Relaxed structures: Cmcm LaRh(001) on Fm-3m SrO(100)

3 cells of LaRh(001) on 5 of SrO(100), with [310] along [01-3]; the film is strained by +0.0% and −3.2% in the plane and +3.5% along its normal. The learned potential PET-MAD placed the film on the substrate, for up to three pairs of terminations. DFT then relaxed up to 6 Å on each side of the interface, with the rest of the substrate held and the rest of the film rigid, and the same atoms of each slab alone.

The interface (18 La, 35 O, 18 Rh and 35 Sr atoms), relaxed in r2SCAN+rVV10:
106
Lattice="3.6408 7.2816 0 -7.2816 3.6408 0 0 0 43.2" pbc="T T F"
Sr 0 0 7.43
Sr -3.641 3.641 7.43
Sr 0 3.641 7.43
Sr -3.641 7.282 7.43
Sr 0 7.282 7.43
O -1.821 1.816 7.501
O -5.462 5.457 7.501
O -1.822 5.457 7.501
O 1.819 5.457 7.501
O -1.822 9.098 7.501
O -0.001 0.001 9.981
Sr -1.82 1.822 9.98
O -3.642 3.642 9.981
O -0.001 3.642 9.981
Sr -5.461 5.463 9.98
Sr -1.82 5.463 9.98
Sr 1.821 5.463 9.98
O -3.642 7.283 9.981
O -0.001 7.283 9.981
Sr -1.82 9.104 9.98
Sr 0 0 12.561
O -1.82 1.82 12.561
Sr -3.641 3.641 12.561
Sr 0 3.641 12.561
O -5.461 5.461 12.561
O -1.82 5.461 12.561
O 1.82 5.461 12.561
Sr -3.641 7.282 12.561
Sr 0 7.282 12.561
O -1.82 9.102 12.561
O 0 0 15.136
Sr -1.82 1.82 15.136
O -3.641 3.641 15.136
O 0 3.641 15.136
Sr -5.461 5.461 15.136
Sr -1.82 5.461 15.136
Sr 1.82 5.461 15.136
O -3.641 7.282 15.136
O 0 7.282 15.136
Sr -1.82 9.102 15.136
Sr 0 0 17.71
O -1.82 1.82 17.71
Sr -3.641 3.641 17.71
Sr 0 3.641 17.71
O -5.461 5.461 17.71
O -1.82 5.461 17.71
O 1.82 5.461 17.71
Sr -3.641 7.282 17.71
Sr 0 7.282 17.71
O -1.82 9.102 17.71
O -3.643 7.277 20.199
Sr -1.807 9.11 20.219
O -0.013 0.036 20.301
Sr -1.822 1.832 20.341
O -3.639 3.636 20.297
O -0.013 3.648 20.343
Sr -1.817 5.428 20.286
Sr -5.486 5.478 20.259
Sr 1.813 5.49 20.285
O 0.011 7.272 20.3
Sr -3.623 7.323 22.623
O -1.815 9.081 22.63
O -5.474 5.515 22.744
O 1.927 5.491 22.823
Sr -3.776 3.617 22.859
Sr -7.202 3.687 22.877
O -1.92 5.415 22.863
Sr -0.052 7.23 22.896
Sr 0.059 3.704 23.017
O -1.85 1.843 23.102
Rh -5.097 5.904 24.949
Rh -2.008 8.959 24.991
La -2.498 5.666 25.351
La -4.572 8.82 25.46
La -2.163 1.685 25.575
Rh -0.039 6.409 25.967
La -5.818 4.144 27.109
Rh -2.876 3.424 27.458
Rh -4.343 6.748 27.569
Rh 2.042 7.042 27.583
La 0.069 4.149 27.714
La -1.363 7.969 27.8
Rh -4.876 2.756 29.537
La -1.788 1.65 29.637
Rh 1.158 2.564 29.645
Rh -0.008 6.303 29.621
La -3.054 5.274 29.696
La -4.276 9.015 29.651
Rh -2.929 3.291 31.712
La -6.007 4.321 31.736
La 0.061 4.321 31.736
Rh -4.143 6.932 31.712
Rh 1.925 6.932 31.712
La -1.153 7.961 31.736
La -1.767 1.665 33.822
Rh -4.97 2.625 33.788
Rh 1.098 2.625 33.788
La -2.981 5.306 33.822
Rh -0.115 6.266 33.788
La -4.194 8.947 33.822
Rh -3.095 3.249 35.721
Rh -4.309 6.89 35.721
Rh 1.759 6.89 35.721
La -5.741 4.388 35.889
La 0.327 4.388 35.889
La -0.887 8.029 35.889

The strained slab of Cmcm LaRh(001) alone (18 La and 18 Rh atoms), relaxed in r2SCAN+rVV10:
36
Lattice="3.6408 7.2816 0 -7.2816 3.6408 0 0 0 24" pbc="T T F"
La -2.058 1.629 6.791
La -2.872 5.484 6.765
Rh -0.704 6.595 6.82
La -4.065 8.979 6.787
Rh -1.622 9.403 6.844
Rh 1.378 2.785 7.073
Rh -3.077 3.287 8.612
Rh 1.741 6.971 8.593
La -6.037 4.357 8.747
La 0.032 4.334 8.755
Rh -4.195 6.991 9.103
La -1.301 7.961 9.141
La -1.817 1.708 10.936
Rh 1.075 2.674 10.991
Rh -4.916 2.808 10.961
La -3.045 5.286 10.966
Rh 0 6.27 10.957
La -4.298 9.029 10.971
Rh -2.962 3.328 13.035
Rh -4.176 6.969 13.035
Rh 1.892 6.969 13.035
La -6.04 4.358 13.059
La 0.028 4.358 13.059
La -1.186 7.999 13.059
La -1.8 1.702 15.145
Rh -5.003 2.663 15.111
Rh 1.065 2.663 15.111
La -3.014 5.343 15.145
Rh -0.149 6.304 15.111
La -4.227 8.984 15.145
Rh -3.128 3.287 17.044
Rh -4.342 6.928 17.044
Rh 1.726 6.928 17.044
La -5.775 4.426 17.212
La 0.293 4.426 17.212
La -0.92 8.066 17.212
